Relaxed structures from a DFT study of interstitial Cr inside the layer in free-standing monolayer 2H-MoSe2

They can include metastable forms and reference structures, such as a clean host or a free molecule. Learned potentials proposed many of the starting structures, and made any amorphous part.

A slab (CrMo36Se72, charge +2), relaxed in r2SCAN+rVV10:
109
Lattice="19.822 0 0 -9.911 17.1663 0 0 0 19" pbc="T T F"
Se -1.65 4.954 7.729
Se -8.097 16.12 7.729
Se 4.796 16.12 7.729
Se 3.323 1.906 7.844
Se 6.619 1.914 7.838
Se 9.902 1.914 7.837
Se 13.199 1.906 7.843
Se 1.661 4.784 7.844
Se 4.965 4.773 7.843
Se 8.261 4.774 7.837
Se 11.556 4.773 7.844
Se 14.86 4.784 7.843
Se 3.316 7.635 7.837
Se 6.613 7.627 7.837
Se 9.908 7.627 7.837
Se 13.205 7.635 7.837
Se -3.32 7.676 7.841
Se 0.02 7.676 7.841
Se -4.951 10.493 7.833
Se -1.65 10.502 7.836
Se 1.65 10.493 7.833
Se 4.958 10.478 7.838
Se 8.261 10.481 7.843
Se 11.563 10.479 7.837
Se -6.575 13.313 7.841
Se -3.293 13.346 7.836
Se -0.008 13.346 7.836
Se 3.274 13.313 7.841
Se 6.599 13.337 7.843
Se 9.922 13.337 7.843
Se -4.905 16.205 7.841
Se -1.651 16.209 7.834
Se 1.604 16.205 7.841
Se -0.013 1.9 7.893
Se 16.534 1.899 7.894
Se 8.261 16.229 7.893
Mo 6.633 0.006 9.5
Mo 9.888 0.006 9.5
Cr 18.172 0.954 9.5
Mo 1.692 2.883 9.5
Mo 4.968 2.859 9.5
Mo 8.261 2.871 9.5
Mo 11.553 2.859 9.5
Mo 14.829 2.884 9.5
Mo -1.65 3.278 9.5
Mo 3.309 5.733 9.5
Mo 6.614 5.726 9.5
Mo 9.907 5.725 9.5
Mo 13.212 5.733 9.5
Mo -3.3 5.768 9.5
Mo 0 5.769 9.5
Mo -1.65 8.607 9.5
Mo 1.67 8.602 9.5
Mo 4.965 8.578 9.5
Mo 8.261 8.577 9.5
Mo 11.556 8.578 9.5
Mo 14.851 8.602 9.5
Mo -3.301 11.445 9.5
Mo 0 11.445 9.5
Mo 3.298 11.421 9.5
Mo 6.602 11.436 9.5
Mo 9.919 11.436 9.5
Mo 13.223 11.421 9.5
Mo -8.217 14.284 9.5
Mo -4.934 14.294 9.5
Mo -1.65 14.304 9.5
Mo 1.633 14.294 9.5
Mo 4.916 14.284 9.5
Mo 8.261 14.261 9.5
Mo -9.548 16.958 9.5
Mo 6.248 16.958 9.5
Mo -6.567 17.142 9.5
Mo 3.266 17.142 9.5
Se -0.013 1.9 11.107
Se 16.534 1.9 11.106
Se 8.26 16.229 11.107
Se 3.323 1.906 11.156
Se 6.619 1.914 11.162
Se 9.902 1.914 11.162
Se 13.199 1.906 11.156
Se 1.661 4.784 11.156
Se 4.965 4.774 11.156
Se 8.261 4.774 11.162
Se 11.556 4.773 11.156
Se 14.86 4.784 11.156
Se 3.316 7.635 11.162
Se 6.614 7.627 11.162
Se 9.908 7.627 11.162
Se 13.205 7.635 11.162
Se -3.321 7.676 11.158
Se 0.02 7.676 11.159
Se -4.951 10.493 11.166
Se -1.65 10.502 11.163
Se 1.65 10.493 11.166
Se 4.958 10.478 11.162
Se 8.261 10.481 11.156
Se 11.563 10.479 11.162
Se -6.575 13.313 11.159
Se -3.293 13.346 11.164
Se -0.008 13.346 11.164
Se 3.274 13.313 11.159
Se 6.599 13.337 11.156
Se 9.922 13.337 11.156
Se -4.905 16.205 11.159
Se -1.65 16.209 11.166
Se 1.604 16.205 11.159
Se -1.65 4.955 11.271
Se -8.097 16.12 11.271
Se 4.796 16.12 11.271

A slab (CrMo36Se72, net moment 2 μB), relaxed in r2SCAN+rVV10:
109
Lattice="19.822 0 0 -9.911 17.1663 0 0 0 19" pbc="T T F"
Se -8.07 16.104 7.713
Se 3.324 1.905 7.842
Se 6.621 1.912 7.84
Se 9.907 1.91 7.845
Se 8.262 4.773 7.845
Se -1.653 4.956 7.764
Se 3.311 7.637 7.849
Se 6.611 7.628 7.847
Se 9.91 7.627 7.846
Se 13.212 7.633 7.847
Se -4.945 10.491 7.837
Se -1.649 10.503 7.843
Se 1.647 10.493 7.842
Se 4.953 10.481 7.847
Se 11.567 10.478 7.841
Se -6.561 13.304 7.832
Se -3.285 13.341 7.836
Se -0.01 13.342 7.842
Se 3.264 13.309 7.848
Se 9.924 13.336 7.84
Se 4.785 16.115 7.754
Se -4.891 16.197 7.831
Se -1.647 16.204 7.835
Se 1.599 16.198 7.847
Se 0.003 1.904 7.908
Se 13.207 1.899 7.861
Se 16.532 1.888 7.911
Se 1.652 4.791 7.855
Se 4.958 4.773 7.852
Se 11.565 4.769 7.855
Se 14.872 4.781 7.864
Se -3.316 7.681 7.852
Se 0.017 7.683 7.853
Se 8.258 10.487 7.851
Se 6.59 13.34 7.85
Se 8.254 16.214 7.903
Mo 6.637 -0.001 9.498
Mo 9.885 -0.001 9.505
Cr 18.183 0.953 9.516
Mo 1.699 2.887 9.503
Mo 4.97 2.854 9.5
Mo 8.262 2.866 9.503
Mo 11.553 2.854 9.508
Mo 14.831 2.883 9.522
Mo -1.643 3.284 9.54
Mo 3.306 5.737 9.509
Mo 6.612 5.724 9.505
Mo 9.91 5.724 9.506
Mo 13.217 5.735 9.51
Mo -3.301 5.794 9.519
Mo -0.002 5.796 9.519
Mo -4.967 8.608 9.508
Mo -1.65 8.617 9.512
Mo 1.667 8.608 9.511
Mo 4.961 8.581 9.508
Mo 8.261 8.58 9.505
Mo 11.56 8.58 9.504
Mo -6.591 11.42 9.499
Mo -3.298 11.446 9.504
Mo -0.003 11.446 9.508
Mo 3.29 11.42 9.509
Mo 6.596 11.437 9.506
Mo 9.924 11.437 9.5
Mo -8.196 14.27 9.486
Mo -4.925 14.289 9.495
Mo -1.651 14.301 9.502
Mo 1.624 14.288 9.508
Mo 4.891 14.271 9.511
Mo 8.262 14.257 9.497
Mo -9.537 16.957 9.458
Mo 6.247 16.952 9.52
Mo -6.544 17.128 9.486
Mo 3.243 17.128 9.511
Se -0.011 1.927 11.107
Se 16.52 1.903 11.123
Se 9.931 13.346 11.148
Se 8.233 16.222 11.109
Se 3.323 1.893 11.151
Se 6.617 1.908 11.16
Se 9.901 1.909 11.165
Se 13.196 1.9 11.168
Se 1.659 4.786 11.163
Se 4.961 4.766 11.157
Se 8.26 4.771 11.163
Se 11.56 4.77 11.161
Se 14.862 4.788 11.171
Se 3.314 7.637 11.169
Se 6.613 7.627 11.165
Se 9.91 7.628 11.164
Se 13.208 7.638 11.167
Se -3.321 7.692 11.174
Se 0.019 7.691 11.175
Se -4.95 10.498 11.17
Se -1.652 10.509 11.172
Se 1.646 10.496 11.175
Se 4.955 10.481 11.168
Se 8.263 10.489 11.157
Se 11.567 10.484 11.161
Se -6.569 13.315 11.153
Se -3.293 13.347 11.164
Se -0.015 13.345 11.17
Se 3.262 13.308 11.171
Se 6.596 13.342 11.157
Se -8.101 16.121 11.24
Se -4.903 16.199 11.153
Se -1.654 16.205 11.168
Se 1.592 16.198 11.169
Se -1.652 4.983 11.287
Se 4.776 16.108 11.274

A slab (CrMo36Se72), relaxed in r2SCAN+rVV10:
109
Lattice="19.822 0 0 -9.911 17.1663 0 0 0 19" pbc="T T F"
Se -1.651 4.974 7.737
Se -8.075 16.106 7.732
Se 4.776 16.108 7.734
Se 3.317 1.893 7.846
Se 6.615 1.909 7.842
Se 9.904 1.91 7.841
Se 13.204 1.894 7.846
Se 1.647 4.785 7.846
Se 8.259 4.772 7.842
Se 11.565 4.768 7.849
Se 14.874 4.786 7.847
Se 3.311 7.634 7.842
Se 6.611 7.627 7.843
Se 9.908 7.628 7.843
Se 13.209 7.635 7.842
Se -3.317 7.691 7.841
Se 0.015 7.69 7.841
Se -4.948 10.494 7.835
Se -1.651 10.51 7.835
Se 1.646 10.494 7.834
Se 4.955 10.482 7.842
Se 11.565 10.482 7.843
Se -6.559 13.307 7.841
Se -3.286 13.341 7.835
Se -0.016 13.341 7.834
Se 3.259 13.308 7.841
Se 6.591 13.347 7.845
Se 9.93 13.346 7.846
Se -4.894 16.193 7.84
Se -1.651 16.204 7.834
Se 1.592 16.193 7.84
Se -0.009 1.897 7.904
Se 16.531 1.899 7.904
Se 4.954 4.767 7.85
Se 8.26 10.492 7.851
Se 8.263 16.225 7.905
Cr 18.171 0.954 9.499
Mo 4.964 2.85 9.501
Mo 1.687 2.881 9.5
Mo 8.26 2.866 9.501
Mo 11.555 2.85 9.5
Mo 14.832 2.881 9.501
Mo -1.652 3.283 9.504
Mo 3.299 5.734 9.502
Mo 6.61 5.723 9.502
Mo 9.909 5.723 9.501
Mo 13.22 5.734 9.501
Mo -3.285 5.798 9.501
Mo -0.018 5.797 9.502
Mo -4.968 8.609 9.502
Mo -1.651 8.625 9.502
Mo 1.666 8.609 9.502
Mo 4.961 8.58 9.502
Mo 8.26 8.58 9.502
Mo 11.559 8.58 9.502
Mo -6.591 11.419 9.503
Mo -3.297 11.447 9.502
Mo -0.004 11.447 9.502
Mo 3.289 11.419 9.501
Mo 6.595 11.442 9.502
Mo 9.925 11.442 9.502
Mo -8.183 14.283 9.5
Mo -4.918 14.284 9.502
Mo -1.651 14.299 9.502
Mo 1.616 14.284 9.5
Mo 4.882 14.284 9.5
Mo 8.26 14.264 9.499
Mo -9.545 16.955 9.494
Mo 6.243 16.955 9.499
Mo -6.55 17.112 9.5
Mo 3.249 17.112 9.499
Mo -3.273 17.164 9.501
Mo -0.028 17.165 9.5
Se -0.014 1.904 11.095
Se 16.531 1.903 11.093
Se 8.258 16.227 11.095
Se 3.315 1.893 11.155
Se 6.615 1.91 11.16
Se 9.905 1.91 11.16
Se 13.204 1.894 11.154
Se 1.647 4.785 11.155
Se 4.954 4.766 11.153
Se 8.26 4.771 11.16
Se 11.565 4.766 11.152
Se 14.873 4.785 11.155
Se 3.31 7.634 11.161
Se 6.611 7.627 11.161
Se 9.908 7.627 11.161
Se 13.209 7.634 11.161
Se -3.317 7.691 11.162
Se 0.015 7.69 11.162
Se -4.948 10.494 11.169
Se -1.65 10.509 11.169
Se 1.646 10.494 11.169
Se 4.955 10.483 11.161
Se 8.26 10.493 11.153
Se 11.565 10.482 11.162
Se -6.561 13.309 11.162
Se -3.286 13.342 11.169
Se -0.015 13.342 11.168
Se 3.259 13.309 11.161
Se 6.591 13.349 11.154
Se 9.929 13.349 11.154
Se -4.895 16.194 11.161
Se -1.65 16.204 11.168
Se 1.593 16.194 11.16
Se -1.652 4.979 11.268
Se -8.082 16.11 11.264
Se 4.777 16.109 11.265

A slab (CrMo36Se72, charge +1, net moment 1 μB), relaxed in r2SCAN+rVV10:
109
Lattice="19.822 0 0 -9.911 17.1663 0 0 0 19" pbc="T T F"
Se -1.651 4.96 7.73
Se -8.099 16.121 7.731
Se 4.782 16.112 7.734
Se 3.33 1.904 7.843
Se 6.621 1.912 7.838
Se 9.904 1.911 7.836
Se 13.203 1.901 7.841
Se 1.663 4.788 7.842
Se 4.965 4.772 7.844
Se 8.263 4.773 7.837
Se 11.56 4.77 7.841
Se 14.865 4.78 7.839
Se 3.316 7.637 7.837
Se 6.615 7.628 7.838
Se 9.91 7.628 7.837
Se 13.208 7.635 7.835
Se -3.319 7.681 7.836
Se 0.02 7.68 7.836
Se -4.95 10.495 7.832
Se -1.651 10.504 7.834
Se 1.648 10.492 7.832
Se 4.957 10.479 7.837
Se 8.261 10.485 7.844
Se 11.566 10.48 7.837
Se -6.574 13.314 7.841
Se -3.294 13.346 7.836
Se -0.013 13.344 7.835
Se 3.266 13.307 7.837
Se 6.596 13.338 7.845
Se 9.924 13.338 7.843
Se -4.904 16.204 7.841
Se -1.653 16.206 7.833
Se 1.596 16.199 7.837
Se -0.006 1.924 7.901
Se 16.534 1.882 7.881
Se 8.227 16.221 7.895
Mo 6.635 0.003 9.5
Mo 9.885 0.001 9.498
Cr 18.181 0.95 9.497
Mo 1.706 2.888 9.498
Mo 4.973 2.858 9.499
Mo 8.264 2.868 9.498
Mo 11.556 2.856 9.495
Mo 14.838 2.879 9.494
Mo -1.632 3.277 9.495
Mo 3.311 5.737 9.498
Mo 6.616 5.725 9.499
Mo 9.911 5.724 9.497
Mo 13.217 5.732 9.494
Mo -3.302 5.779 9.494
Mo 0.003 5.781 9.496
Mo -4.968 8.604 9.496
Mo -1.649 8.61 9.496
Mo 1.669 8.604 9.498
Mo 4.965 8.58 9.499
Mo 8.262 8.578 9.499
Mo 11.559 8.579 9.497
Mo -6.595 11.421 9.499
Mo -3.301 11.446 9.498
Mo -0.002 11.444 9.498
Mo 3.293 11.419 9.498
Mo 6.599 11.435 9.499
Mo 9.922 11.436 9.5
Mo -8.213 14.278 9.501
Mo -4.932 14.293 9.5
Mo -1.652 14.302 9.499
Mo 1.627 14.289 9.498
Mo 4.9 14.273 9.497
Mo 8.264 14.257 9.499
Mo 6.25 16.947 9.495
Mo -9.541 16.966 9.5
Mo -6.557 17.142 9.5
Mo 3.251 17.134 9.496
Se -0.008 1.927 11.093
Se 13.205 1.902 11.148
Se 16.533 1.885 11.109
Se 14.866 4.78 11.148
Se 8.226 16.223 11.102
Se 3.329 1.906 11.157
Se 6.623 1.913 11.161
Se 9.906 1.912 11.158
Se 1.661 4.79 11.153
Se 4.965 4.773 11.153
Se 8.264 4.773 11.159
Se 11.562 4.77 11.15
Se 3.315 7.637 11.16
Se 6.615 7.627 11.159
Se 9.911 7.626 11.158
Se 13.209 7.633 11.157
Se -3.319 7.679 11.155
Se 0.019 7.679 11.157
Se -4.949 10.492 11.164
Se -1.651 10.502 11.161
Se 1.647 10.492 11.165
Se 4.956 10.479 11.16
Se 8.261 10.484 11.154
Se 11.566 10.478 11.16
Se -6.574 13.313 11.159
Se -3.293 13.345 11.163
Se -0.012 13.343 11.162
Se 3.266 13.308 11.159
Se 6.595 13.339 11.152
Se 9.923 13.338 11.156
Se -4.903 16.204 11.16
Se -1.651 16.207 11.165
Se 1.598 16.2 11.157
Se -1.653 4.96 11.259
Se -8.1 16.121 11.27
Se 4.782 16.114 11.258

A slab (CrMo36Se72, charge +2), relaxed in HSE06:
109
Lattice="19.6876 0 0 -9.8438 17.05 0 0 0 19" pbc="T T F"
Se -1.64 4.925 7.739
Se -8.039 16.009 7.739
Se 4.759 16.008 7.739
Se 6.574 1.9 7.845
Se 9.833 1.9 7.845
Se 8.204 4.742 7.845
Se -3.299 7.626 7.847
Se 0.018 7.626 7.847
Se 3.292 7.585 7.844
Se 6.568 7.575 7.844
Se 9.839 7.575 7.845
Se 13.115 7.585 7.845
Se -4.918 10.422 7.841
Se -1.641 10.431 7.843
Se 1.637 10.422 7.84
Se 4.921 10.406 7.844
Se 11.485 10.407 7.845
Se -6.53 13.222 7.848
Se 3.248 13.221 7.847
Se -3.271 13.255 7.843
Se -0.01 13.255 7.843
Se -4.871 16.095 7.848
Se -1.641 16.098 7.841
Se 1.59 16.094 7.847
Se -0.011 1.887 7.902
Se 3.302 1.893 7.852
Se 13.105 1.893 7.851
Se 16.419 1.887 7.902
Se 4.931 4.741 7.851
Se 11.476 4.741 7.851
Se 1.65 4.754 7.851
Se 14.757 4.754 7.851
Se 8.204 10.409 7.851
Se 6.551 13.244 7.851
Se 9.855 13.244 7.851
Se 8.204 16.116 7.902
Mo 6.588 0.005 9.501
Mo 9.819 0.004 9.5
Cr 18.047 0.947 9.5
Mo 4.935 2.839 9.501
Mo 11.473 2.838 9.5
Mo 1.684 2.866 9.5
Mo 8.204 2.851 9.501
Mo 14.723 2.866 9.5
Mo -1.64 3.252 9.499
Mo -3.28 5.732 9.499
Mo -0.001 5.732 9.5
Mo 3.285 5.696 9.5
Mo 6.569 5.687 9.5
Mo 9.839 5.686 9.5
Mo 13.122 5.696 9.5
Mo -1.64 8.549 9.5
Mo 1.657 8.544 9.5
Mo 4.93 8.52 9.5
Mo 8.204 8.519 9.5
Mo 11.477 8.521 9.5
Mo 14.75 8.545 9.5
Mo 3.273 11.342 9.5
Mo 13.134 11.343 9.501
Mo -3.28 11.368 9.501
Mo -0.001 11.367 9.5
Mo 6.554 11.357 9.5
Mo 9.853 11.358 9.5
Mo -8.161 14.186 9.5
Mo -4.901 14.196 9.501
Mo -1.641 14.206 9.501
Mo 1.62 14.196 9.5
Mo 4.879 14.185 9.5
Mo 8.202 14.159 9.5
Mo -9.488 16.845 9.5
Mo 6.206 16.844 9.5
Mo -6.521 17.025 9.501
Mo 3.24 17.024 9.5
Se -0.012 1.888 11.098
Se 3.302 1.893 11.15
Se 13.106 1.893 11.149
Se 16.419 1.889 11.097
Se 4.931 4.741 11.149
Se 11.476 4.741 11.149
Se 1.65 4.754 11.149
Se 14.757 4.754 11.149
Se 8.203 10.41 11.149
Se 6.551 13.244 11.149
Se 9.854 13.245 11.149
Se 8.204 16.116 11.098
Se 6.575 1.901 11.156
Se 9.833 1.9 11.156
Se 8.204 4.742 11.156
Se -3.299 7.625 11.153
Se 0.018 7.626 11.153
Se 3.292 7.585 11.156
Se 6.568 7.575 11.156
Se 9.839 7.575 11.156
Se 13.115 7.585 11.156
Se -4.918 10.422 11.16
Se -1.64 10.431 11.157
Se 1.637 10.421 11.16
Se 4.922 10.406 11.156
Se 11.485 10.407 11.156
Se -6.53 13.222 11.153
Se 3.249 13.221 11.153
Se -3.271 13.255 11.158
Se -0.01 13.255 11.158
Se -4.871 16.094 11.153
Se -1.64 16.098 11.16
Se 1.59 16.094 11.153
Se -1.64 4.925 11.26
Se -8.04 16.009 11.261
Se 4.758 16.008 11.261

A slab (CrMo36Se72, charge +1, net moment 1 μB), relaxed in HSE06:
109
Lattice="19.6876 0 0 -9.8438 17.05 0 0 0 19" pbc="T T F"
Se -1.635 4.936 7.744
Se -8.046 16.015 7.744
Se 4.74 15.994 7.742
Se 3.314 1.895 7.85
Se 6.579 1.899 7.845
Se 9.836 1.897 7.846
Se 8.209 4.741 7.846
Se -3.296 7.631 7.847
Se 0.02 7.634 7.846
Se 3.294 7.589 7.845
Se 6.571 7.576 7.846
Se 9.844 7.574 7.846
Se 13.12 7.584 7.846
Se -4.917 10.425 7.841
Se -1.642 10.434 7.843
Se 1.634 10.422 7.84
Se 4.92 10.406 7.845
Se 11.489 10.407 7.845
Se -6.531 13.225 7.848
Se 3.238 13.214 7.846
Se -3.274 13.256 7.843
Se -0.016 13.253 7.843
Se -4.873 16.095 7.848
Se -1.644 16.096 7.841
Se 1.581 16.088 7.846
Se 0.019 1.921 7.907
Se 13.109 1.887 7.854
Se 16.41 1.885 7.89
Se 4.935 4.742 7.852
Se 11.483 4.738 7.853
Se 1.656 4.765 7.851
Se 14.764 4.753 7.854
Se 8.205 10.411 7.852
Se 6.546 13.24 7.852
Se 9.858 13.24 7.851
Se 8.183 16.088 7.901
Mo 6.588 0.003 9.5
Mo 9.815 0 9.5
Cr 18.021 0.95 9.5
Mo 4.944 2.839 9.5
Mo 8.208 2.849 9.5
Mo 11.475 2.835 9.5
Mo 1.707 2.879 9.5
Mo 14.727 2.864 9.5
Mo -1.62 3.26 9.5
Mo -3.276 5.745 9.5
Mo 3.291 5.703 9.5
Mo 6.573 5.687 9.5
Mo 9.844 5.685 9.5
Mo 13.127 5.696 9.5
Mo 0.007 5.75 9.5
Mo -4.935 8.548 9.5
Mo 1.658 8.549 9.5
Mo 4.932 8.522 9.5
Mo 8.207 8.519 9.5
Mo 11.482 8.52 9.5
Mo -1.639 8.555 9.5
Mo -6.552 11.346 9.5
Mo 3.267 11.34 9.5
Mo -3.28 11.37 9.5
Mo -0.005 11.368 9.5
Mo 6.552 11.354 9.5
Mo 9.857 11.355 9.5
Mo 8.204 14.145 9.5
Mo -8.158 14.183 9.5
Mo -4.901 14.197 9.5
Mo -1.644 14.205 9.5
Mo 1.612 14.19 9.5
Mo 4.861 14.169 9.5
Mo 6.193 16.823 9.5
Mo -9.497 16.86 9.5
Mo -6.514 17.027 9.5
Mo 3.223 17.013 9.5
Se 0.019 1.921 11.092
Se 3.314 1.895 11.15
Se 13.109 1.887 11.146
Se 16.41 1.885 11.11
Se 4.935 4.742 11.148
Se 11.483 4.738 11.147
Se 1.656 4.765 11.149
Se 14.764 4.753 11.146
Se 8.205 10.411 11.148
Se 6.546 13.24 11.148
Se 9.858 13.24 11.149
Se 8.183 16.088 11.099
Se 6.579 1.899 11.155
Se 9.836 1.897 11.154
Se 8.209 4.741 11.154
Se -3.296 7.631 11.153
Se 0.02 7.634 11.154
Se 3.294 7.589 11.155
Se 6.571 7.576 11.154
Se 9.844 7.574 11.154
Se 13.12 7.584 11.154
Se -4.917 10.425 11.159
Se -1.642 10.434 11.157
Se 1.634 10.422 11.16
Se 4.92 10.406 11.155
Se 11.489 10.407 11.155
Se -6.531 13.225 11.152
Se 3.238 13.214 11.154
Se -3.274 13.256 11.157
Se -0.016 13.253 11.157
Se -4.873 16.095 11.152
Se -1.644 16.096 11.159
Se 1.581 16.088 11.154
Se -1.635 4.936 11.256
Se -8.046 16.015 11.256
Se 4.74 15.994 11.258

A slab (CrMo36Se72, net moment 2 μB), relaxed in HSE06:
109
Lattice="19.6876 0 0 -9.8438 17.05 0 0 0 19" pbc="T T F"
Se -1.635 4.938 7.747
Se -8.027 16.007 7.75
Se 4.725 15.988 7.748
Se 6.579 1.897 7.847
Se 9.835 1.896 7.847
Se 8.207 4.741 7.849
Se -3.293 7.635 7.846
Se 0.018 7.638 7.845
Se 3.293 7.59 7.847
Se 6.57 7.578 7.849
Se 9.844 7.578 7.849
Se 13.121 7.586 7.847
Se -4.914 10.424 7.842
Se -1.641 10.435 7.842
Se 1.633 10.422 7.841
Se 4.92 10.411 7.848
Se 11.49 10.412 7.848
Se -6.52 13.223 7.848
Se 3.231 13.211 7.845
Se -3.267 13.252 7.843
Se -0.018 13.25 7.842
Se -4.861 16.087 7.846
Se -1.643 16.094 7.841
Se 1.573 16.083 7.845
Se 0.034 1.915 7.917
Se 3.314 1.887 7.853
Se 13.106 1.883 7.855
Se 16.39 1.879 7.897
Se 4.93 4.74 7.855
Se 11.485 4.738 7.855
Se 1.651 4.767 7.852
Se 14.767 4.756 7.854
Se 8.206 10.419 7.856
Se 6.544 13.25 7.856
Se 9.863 13.252 7.856
Se 8.182 16.095 7.899
Mo 6.593 -0.001 9.501
Cr 18.024 0.934 9.497
Mo 4.945 2.836 9.501
Mo 8.208 2.848 9.501
Mo 11.473 2.834 9.5
Mo 1.707 2.879 9.5
Mo 14.724 2.866 9.499
Mo -1.616 3.246 9.498
Mo 3.289 5.705 9.5
Mo 6.571 5.688 9.501
Mo 9.845 5.687 9.5
Mo 13.129 5.699 9.5
Mo -3.27 5.755 9.499
Mo -0.002 5.763 9.499
Mo -4.932 8.55 9.5
Mo 4.93 8.525 9.501
Mo 8.207 8.523 9.501
Mo 11.483 8.524 9.501
Mo -1.638 8.562 9.5
Mo 1.655 8.551 9.501
Mo -6.546 11.345 9.501
Mo 3.264 11.34 9.501
Mo -3.276 11.369 9.501
Mo -0.005 11.368 9.501
Mo 6.55 11.36 9.501
Mo 9.86 11.361 9.501
Mo -8.136 14.182 9.501
Mo -4.888 14.192 9.501
Mo -1.642 14.202 9.501
Mo 1.604 14.187 9.501
Mo 4.844 14.168 9.501
Mo 8.204 14.157 9.501
Mo 6.185 16.831 9.499
Mo -9.483 16.868 9.501
Mo -6.495 17.007 9.501
Mo -0.032 17.047 9.501
Mo 3.208 17.002 9.5
Se 0.033 1.915 11.083
Se 3.313 1.887 11.148
Se 13.107 1.883 11.144
Se 16.392 1.88 11.1
Se 4.93 4.74 11.146
Se 11.486 4.738 11.146
Se 1.65 4.767 11.148
Se 14.768 4.755 11.144
Se 8.206 10.419 11.147
Se 6.544 13.25 11.146
Se 9.862 13.252 11.146
Se 8.183 16.097 11.1
Se 6.579 1.897 11.154
Se 9.836 1.897 11.154
Se 8.208 4.742 11.153
Se -1.636 4.936 11.25
Se -3.293 7.633 11.153
Se 0.017 7.637 11.155
Se 3.292 7.589 11.154
Se 6.57 7.578 11.153
Se 9.844 7.577 11.153
Se 13.122 7.586 11.153
Se -4.914 10.423 11.16
Se -1.641 10.435 11.159
Se 1.632 10.422 11.161
Se 4.92 10.41 11.154
Se 11.49 10.411 11.154
Se -6.52 13.223 11.154
Se 3.231 13.212 11.157
Se -3.267 13.252 11.159
Se -0.018 13.25 11.159
Se -4.861 16.087 11.156
Se -1.642 16.094 11.161
Se 1.573 16.083 11.156
Se -8.028 16.007 11.253
Se 4.726 15.99 11.252

A slab (CrMo36Se72, charge -1, net moment 3 μB), relaxed in r2SCAN+rVV10:
109
Lattice="19.822 0 0 -9.911 17.1663 0 0 0 19" pbc="T T F"
Se -1.651 4.981 7.738
Se -8.074 16.106 7.738
Se 4.772 16.106 7.738
Se 3.318 1.893 7.847
Se 6.617 1.907 7.841
Se 9.904 1.907 7.841
Se 13.202 1.893 7.847
Se 1.647 4.787 7.847
Se 4.954 4.767 7.85
Se 8.26 4.771 7.843
Se 11.566 4.767 7.85
Se 14.873 4.787 7.847
Se 3.309 7.636 7.841
Se 6.611 7.628 7.843
Se 9.91 7.628 7.843
Se 13.211 7.636 7.841
Se -3.317 7.694 7.838
Se 0.016 7.694 7.838
Se -4.945 10.495 7.833
Se -1.651 10.509 7.834
Se 1.644 10.495 7.833
Se 4.952 10.483 7.841
Se 8.26 10.493 7.85
Se 11.568 10.483 7.841
Se -6.558 13.306 7.837
Se -3.286 13.342 7.834
Se -0.016 13.342 7.834
Se 3.256 13.306 7.838
Se 6.589 13.347 7.847
Se 9.931 13.347 7.847
Se -4.891 16.192 7.837
Se -1.651 16.202 7.833
Se 1.59 16.192 7.838
Se -0.008 1.903 7.905
Se 16.528 1.902 7.905
Se 8.26 16.222 7.905
Cr 18.171 0.953 9.5
Mo 4.968 2.849 9.5
Mo 11.553 2.849 9.5
Mo 1.693 2.884 9.5
Mo 8.26 2.864 9.5
Mo 14.827 2.884 9.5
Mo -1.651 3.299 9.5
Mo 3.3 5.737 9.5
Mo 6.61 5.723 9.5
Mo 9.911 5.723 9.5
Mo 13.22 5.737 9.5
Mo -3.294 5.81 9.5
Mo -0.008 5.81 9.5
Mo -4.966 8.612 9.5
Mo -1.651 8.625 9.5
Mo 1.664 8.612 9.5
Mo 4.959 8.581 9.5
Mo 8.26 8.581 9.5
Mo 11.561 8.581 9.5
Mo -6.586 11.42 9.5
Mo -3.297 11.447 9.5
Mo -0.005 11.447 9.5
Mo 3.285 11.419 9.5
Mo 6.593 11.44 9.5
Mo 9.927 11.44 9.5
Mo -8.178 14.268 9.5
Mo -4.918 14.284 9.5
Mo -1.651 14.298 9.5
Mo 1.616 14.284 9.5
Mo 4.876 14.268 9.5
Mo 8.26 14.258 9.5
Mo -9.53 16.947 9.5
Mo 6.229 16.947 9.5
Mo -6.534 17.114 9.5
Mo 3.233 17.114 9.5
Mo -3.272 17.161 9.5
Mo -0.03 17.161 9.5
Se -0.008 1.903 11.095
Se 16.528 1.902 11.095
Se 8.26 16.222 11.095
Se 3.318 1.893 11.153
Se 6.617 1.907 11.159
Se 9.903 1.907 11.159
Se 13.202 1.893 11.153
Se 1.647 4.787 11.153
Se 4.954 4.767 11.15
Se 8.26 4.771 11.157
Se 11.566 4.767 11.151
Se 14.873 4.787 11.153
Se 3.309 7.636 11.159
Se 6.611 7.628 11.157
Se 9.91 7.628 11.157
Se 13.211 7.636 11.159
Se -3.317 7.694 11.163
Se 0.016 7.694 11.163
Se -4.946 10.496 11.167
Se -1.651 10.509 11.166
Se 1.644 10.495 11.167
Se 4.952 10.483 11.159
Se 8.26 10.493 11.151
Se 11.568 10.483 11.159
Se -6.558 13.306 11.162
Se -3.286 13.342 11.166
Se -0.016 13.342 11.166
Se 3.256 13.306 11.163
Se 6.59 13.347 11.153
Se 9.931 13.347 11.153
Se -4.891 16.192 11.163
Se -1.651 16.202 11.167
Se 1.589 16.192 11.163
Se -1.651 4.981 11.262
Se -8.074 16.106 11.262
Se 4.772 16.106 11.262
